Relaxed point defects in Zn2Hg9Cd9Te4S16 (P2)

Each is one defect in a periodic cell, named by the atoms that it adds and removes. Nearby atoms may have rearranged, and its site needn't be the most stable one. Unless it was free, the lattice is the bulk crystal's, which may come from another functional.

One Cd vacancy (Cd17Hg18S32Te8Zn4), relaxed in r2SCAN+rVV10:
79
Lattice="0 11.9358 0 -0.0183 0 13.234 13.2696 11.9358 13.2388" pbc="T T T"
Zn 0.04 2.817 0.08
Te 0.681 7.566 2.045
Te 0.728 1.717 2.33
S 3.443 10.459 3.506
Hg 1.277 4.069 4.079
Hg 1.342 9.171 4.275
Cd 4.115 5.999 5.545
Cd 4.079 11.869 5.525
S 2.017 7.408 6.001
Cd 6.535 15.009 6.67
S 2.386 13.301 6.848
Hg 0.024 0.185 6.852
S 4.769 10.243 7.333
S 4.574 4.417 7.397
Cd 2.713 8.882 7.937
S 0.784 4.314 8.144
S 0.612 10.214 8.456
S 7.373 7.448 8.615
S 7.23 13.429 8.577
S 3.068 13.379 8.83
Cd 5.466 5.879 9.183
Cd 5.264 11.907 9.159
S 9.704 10.518 9.803
S 9.792 16.4 9.784
Hg 1.826 5.681 9.866
S 3.56 7.453 9.886
Hg 1.583 11.81 10.191
Cd 7.817 8.987 10.59
Cd 7.944 14.826 10.57
S 5.942 10.584 11.287
S 6.159 16.514 11.345
Hg 10.379 18.025 11.733
Hg 10.393 12.065 11.763
Hg 4.186 8.775 12.035
Te 1.998 4.336 12.423
Hg 4.436 15.059 12.429
S 8.341 19.315 12.542
Te 2.023 10.422 12.555
S 8.308 13.29 12.573
Zn -0.015 8.858 13.117
Zn 6.618 11.792 13.179
Zn 6.692 17.812 13.24
Te 11.215 10.307 13.804
Te 11.194 16.247 13.791
S 4.948 7.31 13.944
S 4.906 13.212 13.996
Hg 2.823 6 14.516
Hg 9.016 8.792 14.587
Hg 9.02 14.72 14.6
Hg 2.734 11.968 14.777
S 7.131 10.497 15.075
S 7.139 16.446 15.115
Cd 5.296 8.926 15.928
Hg 11.692 17.929 15.913
Hg 11.863 11.894 15.968
Cd 5.337 14.808 15.968
S 9.784 13.336 16.592
S 9.757 19.421 16.642
S 3.518 4.573 16.656
Cd 7.788 11.866 17.136
Cd 7.844 17.811 17.165
S 5.982 7.457 17.879
S 5.936 13.409 17.962
S 12.35 16.588 18.054
S 12.585 22.513 18.062
Cd 10.539 14.817 18.499
Cd 10.595 20.997 18.483
S 8.568 10.475 19.114
S 8.561 16.343 19.105
Cd 6.753 8.866 19.844
Hg 13.113 18.212 20.158
S 11.227 13.497 20.537
S 11.081 19.537 20.498
Cd 9.209 12.033 21.027
Cd 9.229 17.875 21.013
Hg 11.985 15.355 22.426
Hg 11.703 21.066 22.612
Te 12.767 19.234 24.345
Te 12.672 13.451 24.387
